Relaxed structures from a DFT study of F on O's site next to Y on Ti's site in TiO2 (I41/amd)

They can include metastable forms, forms that only their symmetry keeps from distorting, and reference structures, such as a clean host or a free molecule. Many lattices were held, and may come from another functional. Learned potentials proposed many of the starting structures, and made any amorphous part.

A supercell with the defect (1 F, 107 O, 53 Ti and 1 Y atoms), relaxed in r2SCAN:
162
Lattice="-3.7775 7.5551 9.5809 -7.5551 3.7775 -9.5809 -13.2214 -1.8888 4.7904" pbc="T T T"
O -15.152 2.83 -6.385
O -11.408 2.832 -6.311
O -7.557 2.838 -6.201
Ti -13.243 2.825 -5.949
Ti -9.461 2.844 -5.938
Ti -5.665 2.834 -5.929
O -13.267 4.725 -5.576
O -9.463 4.73 -5.575
O -16.982 2.84 -3.995
O -13.245 2.829 -3.977
O -9.411 6.608 -4.008
O -9.465 2.838 -3.949
O -5.623 2.834 -3.941
Ti -17.006 4.73 -3.602
Ti -13.243 4.725 -3.599
Ti -9.429 4.726 -3.586
O -15.124 4.748 -3.188
O -11.339 4.709 -3.216
O -7.545 4.722 -3.186
O -13.198 0.92 -1.588
O -9.428 0.924 -1.595
O -5.652 0.931 -1.587
O -1.878 0.965 -1.613
O -20.775 4.714 -1.641
O -17.004 4.718 -1.606
O -13.233 4.671 -1.619
O -9.436 4.676 -1.617
O -5.663 4.734 -1.593
O -13.216 8.482 -1.625
O -9.453 8.475 -1.626
O -16.936 0.948 -1.522
Ti -11.339 4.595 -1.262
Ti -11.337 8.245 -1.303
Ti -15.109 0.949 -1.159
Ti -11.335 0.893 -1.202
Ti -7.545 0.938 -1.188
Ti -3.77 0.941 -1.186
Ti -18.883 4.726 -1.194
Ti -15.115 4.73 -1.199
Ti -7.551 4.718 -1.196
O -11.338 6.481 -0.921
O -18.867 2.845 -0.769
O -15.087 2.845 -0.782
O -11.318 2.777 -0.806
O -7.536 2.827 -0.789
O -3.757 2.839 -0.793
O -18.887 6.612 -0.79
O -15.091 6.617 -0.795
O -7.575 6.608 -0.792
O -11.327 8.333 0.6
O -11.321 4.686 0.741
O -11.32 0.93 0.795
O -7.562 0.939 0.797
O -3.803 0.949 0.798
O -15.125 0.953 0.816
O -18.902 4.733 0.792
O -15.142 4.737 0.784
O -7.548 4.718 0.787
O -15.151 8.499 0.791
Y -11.336 10.396 1.146
Ti -18.881 2.84 1.206
Ti -15.122 2.845 1.187
Ti -11.313 2.806 1.198
Ti -7.548 2.829 1.193
Ti -3.779 2.836 1.194
Ti -11.327 6.541 1.185
Ti -22.652 6.607 1.182
Ti -18.892 6.612 1.202
Ti -15.122 6.615 1.197
Ti -7.554 6.608 1.191
Ti -15.171 10.387 1.238
O -9.435 2.826 1.593
O -5.666 2.837 1.606
O -17 2.854 1.61
O -13.221 2.881 1.573
O -20.776 6.631 1.607
O -17.01 6.61 1.616
O -13.227 6.599 1.595
O -9.44 6.586 1.595
O -13.373 10.379 1.726
O -11.33 6.64 3.147
O -11.348 -0.93 3.169
O -7.56 2.839 3.182
O -3.78 2.828 3.188
O -15.114 2.907 3.175
O -11.323 2.898 3.16
O -18.901 6.605 3.192
O -15.116 6.638 3.185
O -7.556 6.621 3.184
Ti -13.223 -0.672 3.492
Ti -13.227 2.983 3.529
Ti -9.452 -0.948 3.609
Ti -16.998 2.845 3.597
Ti -9.439 2.845 3.59
Ti -5.674 2.826 3.592
Ti -1.896 2.825 3.585
Ti -20.783 6.618 3.6
Ti -17.011 6.618 3.6
Ti -9.439 6.619 3.592
Ti -5.666 6.609 3.587
Ti -13.231 6.67 3.577
O -13.216 1.094 3.868
O -9.476 0.953 3.996
O -17.007 4.732 4.007
O -9.438 4.734 3.997
O -5.683 4.721 3.989
O -13.212 4.797 3.994
O -20.813 8.497 4.021
O -17.043 8.488 4.021
O -13.238 8.51 4.022
O -9.418 8.495 4.025
O -13.22 -0.761 5.392
O -13.221 2.89 5.537
O -17.005 2.838 5.58
O -9.437 2.845 5.57
O -5.689 2.831 5.576
O -20.751 6.606 5.584
O -16.995 6.606 5.593
O -13.204 6.629 5.589
O -9.458 6.608 5.582
O -5.651 6.602 5.585
Ti -13.219 1.033 5.978
Ti -17 4.724 5.988
Ti -9.44 4.728 5.986
Ti -5.679 4.721 5.966
Ti -13.21 4.762 6.01
Ti -20.73 8.497 6.028
Ti -16.991 8.491 6.009
Ti -13.207 8.508 6.02
Ti -9.432 8.496 6.004
O -3.779 4.647 6.319
O -15.113 0.976 6.386
O -11.333 0.987 6.388
O -18.886 4.717 6.399
O -15.107 4.73 6.395
O -11.326 4.727 6.401
O -7.559 4.74 6.394
O -18.862 8.496 6.428
O -15.103 8.485 6.4
O -11.318 8.511 6.406
O -7.549 8.468 6.405
O -22.523 8.496 6.522
O -16.997 4.706 7.978
O -13.215 4.722 7.976
O -9.436 4.721 7.979
Ti -15.115 4.702 8.371
Ti -11.322 4.723 8.39
Ti -7.552 4.732 8.387
F -3.778 6.611 8.482
O -15.088 2.825 8.775
O -18.871 6.599 8.799
O -15.088 6.585 8.785
O -11.325 6.606 8.796
O -7.526 6.612 8.811
O -15.138 4.708 10.368
O -11.335 4.72 10.372
Ti -18.896 6.596 10.764
Ti -15.103 6.588 10.77
Ti -11.353 6.606 10.789
O -17.002 6.668 11.117
O -13.233 6.588 11.183
O -9.485 6.607 11.217
